Relaxed surfaces of NaNb2O4 (Pbcm)

Miller indices refer to the conventional cell with roughly a = 5.1 Å, b = 12.0 Å, c = 5.9 Å. A slab's termination, or an adsorbate's site, needn't be the most stable one. Unless it was free, the lattice is the bulk crystal's, which may come from another functional.

A (010) slab with OH added as an adsorbate (1 H, 8 Na, 16 Nb and 33 O atoms), relaxed in RPBE with the first 30 atoms held:
58
Lattice="7.8751 0 0 -1.1332 7.7932 0 0 0 27.1851" pbc="T T F"
Na 7.363 1.684 6.472
Na 2.859 5.581 6.472
O 0.042 0.077 7.978
O 2.852 1.021 8.01
O 5.693 2.001 7.978
O 0.599 2.968 7.972
O 3.413 3.973 7.978
O 6.223 4.918 8.01
O 1.189 5.898 7.978
O 3.97 6.864 7.972
Nb 6.223 0.366 9.214
Nb 1.191 1.352 9.236
Nb 3.983 2.328 9.208
Nb 6.79 3.322 9.236
Nb 1.719 4.263 9.214
Nb 4.562 5.249 9.236
Nb -0.521 6.225 9.208
Nb 2.286 7.218 9.236
O 0.04 0.054 10.471
O 2.855 1.024 10.47
O 5.671 1.995 10.471
O 0.616 2.988 10.452
O 3.411 3.951 10.471
O 6.226 4.921 10.47
O 1.167 5.892 10.471
O 3.987 6.884 10.452
Na 5.161 3.69 12.289
Na 0.657 7.586 12.289
Na 6.085 0.207 12.397
Na 1.581 4.103 12.397
O 2.738 0.902 14.239
O 5.583 1.895 14.202
O 0.524 2.88 14.237
O 3.337 3.845 14.215
O 6.123 4.785 14.239
O 1.074 5.801 14.213
O 3.902 6.784 14.196
O 6.697 7.745 14.201
Nb 4.43 0.59 15.418
Nb 5.57 6.416 15.416
Nb 7.286 1.594 15.474
Nb 2.201 2.549 15.49
Nb 5.017 3.496 15.5
Nb -0.046 4.492 15.489
Nb 2.748 5.452 15.469
Nb 0.487 7.416 15.499
O 2.806 0.902 16.695
O 5.553 1.846 16.67
O 0.506 2.859 16.674
O 3.341 3.855 16.67
O 6.113 4.855 16.694
O 1.083 5.807 16.669
O 3.92 6.804 16.652
O 6.653 7.707 16.669
Na 4.358 0.788 18.66
Na 5.773 6.395 18.664
O 4.506 7.501 20.047
H 4.524 7.515 21.012

A (010) slab (8 Na, 16 Nb and 32 O atoms), relaxed in RPBE with the first 30 atoms held:
56
Lattice="7.8751 0 0 -1.1332 7.7932 0 0 0 27.1851" pbc="T T F"
Na 7.363 1.684 6.472
Na 2.859 5.581 6.472
O 0.042 0.077 7.978
O 2.852 1.021 8.01
O 5.693 2.001 7.978
O 0.599 2.968 7.972
O 3.413 3.973 7.978
O 6.223 4.918 8.01
O 1.189 5.898 7.978
O 3.97 6.864 7.972
Nb 6.223 0.366 9.214
Nb 1.191 1.352 9.236
Nb 3.983 2.328 9.208
Nb 6.79 3.322 9.236
Nb 1.719 4.263 9.214
Nb 4.562 5.249 9.236
Nb -0.521 6.225 9.208
Nb 2.286 7.218 9.236
O 0.04 0.054 10.471
O 2.855 1.024 10.47
O 5.671 1.995 10.471
O 0.616 2.988 10.452
O 3.411 3.951 10.471
O 6.226 4.921 10.47
O 1.167 5.892 10.471
O 3.987 6.884 10.452
Na 5.161 3.69 12.289
Na 0.657 7.586 12.289
Na 6.085 0.207 12.397
Na 1.581 4.103 12.397
O 2.736 0.906 14.211
O 5.594 1.905 14.185
O 0.527 2.871 14.221
O 3.331 3.843 14.211
O 6.124 4.795 14.238
O 1.076 5.793 14.207
O 3.897 6.765 14.197
O 6.697 7.734 14.206
Nb 4.445 0.598 15.368
Nb -0.045 4.474 15.447
Nb 5.559 6.421 15.442
Nb 7.282 1.575 15.464
Nb 2.199 2.544 15.474
Nb 5.006 3.517 15.49
Nb 2.768 5.457 15.47
Nb 0.503 7.415 15.461
O 2.802 0.893 16.69
O 5.559 1.852 16.677
O 0.507 2.869 16.677
O 3.326 3.837 16.684
O 6.145 4.825 16.712
O 1.065 5.8 16.707
O 3.88 6.82 16.682
O 6.689 7.71 16.709
Na -0.605 6.055 18.203
Na 4.449 0.683 18.268

A (010) slab with H2O added as an adsorbate (2 H, 8 Na, 16 Nb and 33 O atoms), relaxed in RPBE with the first 30 atoms held:
59
Lattice="7.8751 0 0 -1.1332 7.7932 0 0 0 27.1851" pbc="T T F"
Na 7.363 1.684 6.472
Na 2.859 5.581 6.472
O 0.042 0.077 7.978
O 2.852 1.021 8.01
O 5.693 2.001 7.978
O 0.599 2.968 7.972
O 3.413 3.973 7.978
O 6.223 4.918 8.01
O 1.189 5.898 7.978
O 3.97 6.864 7.972
Nb 6.223 0.366 9.214
Nb 1.191 1.352 9.236
Nb 3.983 2.328 9.208
Nb 6.79 3.322 9.236
Nb 1.719 4.263 9.214
Nb 4.562 5.249 9.236
Nb -0.521 6.225 9.208
Nb 2.286 7.218 9.236
O 0.04 0.054 10.471
O 2.855 1.024 10.47
O 5.671 1.995 10.471
O 0.616 2.988 10.452
O 3.411 3.951 10.471
O 6.226 4.921 10.47
O 1.167 5.892 10.471
O 3.987 6.884 10.452
Na 5.161 3.69 12.289
Na 0.657 7.586 12.289
Na 6.085 0.207 12.397
Na 1.581 4.103 12.397
O 2.743 0.915 14.234
O 5.56 1.908 14.217
O 0.505 2.877 14.214
O 3.322 3.842 14.218
O 6.11 4.811 14.241
O 1.062 5.8 14.195
O 3.874 6.776 14.217
O 6.682 7.745 14.204
Nb 4.449 0.584 15.448
Nb 0.493 7.422 15.445
Nb 7.25 1.576 15.476
Nb 2.166 2.553 15.453
Nb 5.011 3.538 15.485
Nb -0.062 4.48 15.451
Nb 2.749 5.468 15.469
Nb 5.539 6.444 15.46
O 2.749 0.919 16.721
O 5.535 1.896 16.709
O 0.508 2.878 16.673
O 3.313 3.821 16.712
O 6.144 4.845 16.723
O 1.044 5.805 16.685
O 3.861 6.78 16.683
O 6.698 7.723 16.695
H 2.605 0.219 18.233
Na 3.905 2.242 18.312
Na -0.527 6.21 18.313
H 2.279 7.018 19.057
O 1.577 7.682 19.18

A (010) slab with H2O added as an adsorbate (2 H, 8 Na, 16 Nb and 33 O atoms), relaxed in RPBE with the first 30 atoms held:
59
Lattice="7.8751 0 0 -1.1332 7.7932 0 0 0 27.1851" pbc="T T F"
Na 7.363 1.684 6.472
Na 2.859 5.581 6.472
O 0.042 0.077 7.978
O 2.852 1.021 8.01
O 5.693 2.001 7.978
O 0.599 2.968 7.972
O 3.413 3.973 7.978
O 6.223 4.918 8.01
O 1.189 5.898 7.978
O 3.97 6.864 7.972
Nb 6.223 0.366 9.214
Nb 1.191 1.352 9.236
Nb 3.983 2.328 9.208
Nb 6.79 3.322 9.236
Nb 1.719 4.263 9.214
Nb 4.562 5.249 9.236
Nb -0.521 6.225 9.208
Nb 2.286 7.218 9.236
O 0.04 0.054 10.471
O 2.855 1.024 10.47
O 5.671 1.995 10.471
O 0.616 2.988 10.452
O 3.411 3.951 10.471
O 6.226 4.921 10.47
O 1.167 5.892 10.471
O 3.987 6.884 10.452
Na 5.161 3.69 12.289
Na 0.657 7.586 12.289
Na 6.085 0.207 12.397
Na 1.581 4.103 12.397
O 2.744 0.909 14.221
O 5.571 1.905 14.196
O 0.514 2.881 14.215
O 3.324 3.851 14.225
O 6.118 4.809 14.235
O 1.073 5.798 14.221
O 3.879 6.768 14.229
O 6.692 7.739 14.202
Nb 4.441 0.592 15.427
Nb 5.553 6.436 15.445
Nb 7.261 1.577 15.463
Nb 2.179 2.549 15.458
Nb 5.012 3.529 15.478
Nb -0.051 4.477 15.457
Nb 2.751 5.46 15.495
Nb 0.507 7.426 15.467
O 2.77 0.925 16.694
O 5.552 1.886 16.681
O 0.506 2.871 16.672
O 3.331 3.808 16.722
O 6.137 4.834 16.714
O 1.04 5.803 16.721
O 3.887 6.797 16.703
O 6.686 7.723 16.693
Na -0.682 6.146 18.248
Na 3.967 2.032 18.321
H 3.791 7.308 18.323
O 3.673 7.66 19.264
H 3.077 7.006 19.658
